Relaxed surfaces of GaPdF7 (P-1)

Miller indices refer to the conventional cell with roughly a = 4.8 Å, b = 5.3 Å, c = 8.8 Å, alpha = 88.0°, beta = 106.7°, gamma = 90.2°. A slab's termination, or an adsorbate's site, needn't be the most stable one. Unless it was free, the lattice is the bulk crystal's, which may come from another functional.

A (001) slab (28 F, 4 Ga and 4 Pd atoms), relaxed in r2SCAN+rVV10:
36
Lattice="4.8569 0 0 -0.0248 5.295 0 0 0 29.334" pbc="T T F"
F 2.851 1.092 7.127
F 1.795 3.738 7.211
F 4.398 2.963 8.323
F 0.279 0.294 8.363
Ga 3.494 1.283 8.714
Pd 1.097 3.942 8.897
F 1.942 2.291 9.425
F 2.66 4.931 9.457
F 4.162 1.488 10.481
F 0.296 4.16 10.73
F 1.797 0.702 11.755
F 2.508 3.34 11.777
Pd 3.357 1.696 12.313
Ga 0.958 4.36 12.499
F 4.202 0.045 12.841
F 0.052 2.686 12.876
F 2.62 1.886 13.986
F 1.661 4.509 14.069
F 0.227 1.298 15.265
F 4.125 3.921 15.348
F 2.567 0.467 16.493
F 1.836 3.121 16.458
Ga 0.93 1.447 16.835
Pd 3.387 4.111 17.021
F 4.236 2.467 17.557
F 0.09 5.105 17.579
F 1.591 1.647 18.604
F 2.582 4.319 18.853
F 4.084 0.876 19.877
F 4.802 3.516 19.909
Pd 0.79 1.865 20.437
Ga 3.25 4.524 20.62
F 1.633 0.218 20.971
F 2.346 2.844 21.011
F 0.092 2.069 22.123
F 3.893 4.715 22.207

A (011) slab (42 F, 6 Ga and 6 Pd atoms), relaxed in r2SCAN+rVV10:
54
Lattice="4.8569 0 0 -2.2811 9.6072 0 0 0 27.5733" pbc="T T F"
F 2.037 8.884 7.662
F -0.465 2.038 8.221
F 2.023 0.917 8.262
F 1.928 3.578 8.345
F -0.414 4.964 8.263
F 2.134 6.183 8.288
F -0.464 7.588 8.262
Ga 3.68 0.266 8.895
Pd 1.093 2.249 9.313
Pd -1.199 6.257 9.312
F 0.137 0.746 10.194
F 0.244 3.568 10.422
F 0.552 9.045 10.35
F 2.658 2.23 10.465
F 0.417 6.336 10.545
F 2.801 7.679 10.483
F 2.875 4.88 10.61
Ga 1.232 7.698 11.475
Ga 3.569 3.523 11.647
F 1.79 0.806 12.626
F 4.255 2.225 12.568
F -0.346 7.792 12.616
F 2.035 9.043 12.611
F 1.949 3.679 12.747
F -0.452 4.958 12.73
F 1.912 6.414 12.707
Pd -1.229 9.123 13.718
Pd 1.105 4.998 13.855
F 0.209 0.835 14.827
F 0.328 9.163 14.843
F 0.367 3.708 14.947
F 2.821 7.707 14.866
F 2.759 2.289 15.006
F 2.698 5.079 14.962
F 0.222 6.329 14.957
Ga 3.445 0.991 15.926
Ga -1.356 6.424 16.099
F -0.54 7.785 17.028
F 1.858 9.241 16.963
F -0.5 2.284 17.108
F 1.932 6.442 17.09
F 1.913 0.946 17.151
F -0.675 5.076 17.223
F 2.02 3.768 17.379
Pd 1.064 2.265 18.261
Pd 1.075 7.864 18.261
Ga 3.334 4.248 18.679
F 0.229 0.936 19.228
F 0.134 3.597 19.311
F 0.34 6.533 19.312
F 2.599 7.938 19.285
F 0.29 9.157 19.31
F 2.622 2.476 19.352
F 2.696 5.237 19.912

A (001) slab (42 F, 6 Ga and 6 Pd atoms), relaxed in r2SCAN+rVV10 with the first 22 atoms held:
54
Lattice="4.8569 0 0 -0.0248 5.295 0 0 0 37.4606" pbc="T T F"
F 2.622 1.883 13.982
F 1.663 4.509 14.067
F 0.224 1.298 15.267
F 4.122 3.924 15.352
F 2.56 0.47 16.498
F 1.829 3.122 16.459
Ga 0.922 1.45 16.838
Pd 3.38 4.114 17.023
F 4.227 2.468 17.556
F 0.082 5.108 17.583
F 1.58 1.654 18.612
F 2.564 4.324 18.849
F 4.062 0.869 19.877
F 4.774 3.509 19.904
Pd 0.764 1.864 20.438
Ga 3.222 4.528 20.622
F 1.608 0.212 20.963
F 2.315 2.855 21.001
F 0.021 2.053 22.109
F 3.919 4.679 22.194
F 2.481 1.469 23.393
F 1.522 4.095 23.479
F 2.871 1.088 7.122
F 1.813 3.736 7.206
F 4.415 2.959 8.317
F 0.296 0.291 8.359
Ga 3.51 1.28 8.71
Pd 1.114 3.939 8.892
F 1.958 2.287 9.419
F 2.676 4.929 9.452
F 4.173 1.486 10.479
F 0.31 4.156 10.724
F 1.805 0.7 11.751
F 2.515 3.338 11.776
Pd 3.363 1.694 12.311
Ga 0.964 4.358 12.496
F 4.208 0.043 12.838
F 0.057 2.686 12.875
F 4.817 0.639 24.623
F 4.087 3.292 24.586
Ga 3.18 1.619 24.964
Pd 0.78 4.284 25.15
F 1.629 2.64 25.685
F 2.339 5.278 25.71
F 3.834 1.822 26.737
F 4.828 4.491 26.981
F 1.467 1.049 28.008
F 2.185 3.69 28.042
Pd 3.03 2.039 28.569
Ga 0.633 4.698 28.751
F 3.873 0.391 29.102
F 4.586 3.018 29.144
F 2.331 2.241 30.255
F 1.273 4.89 30.339
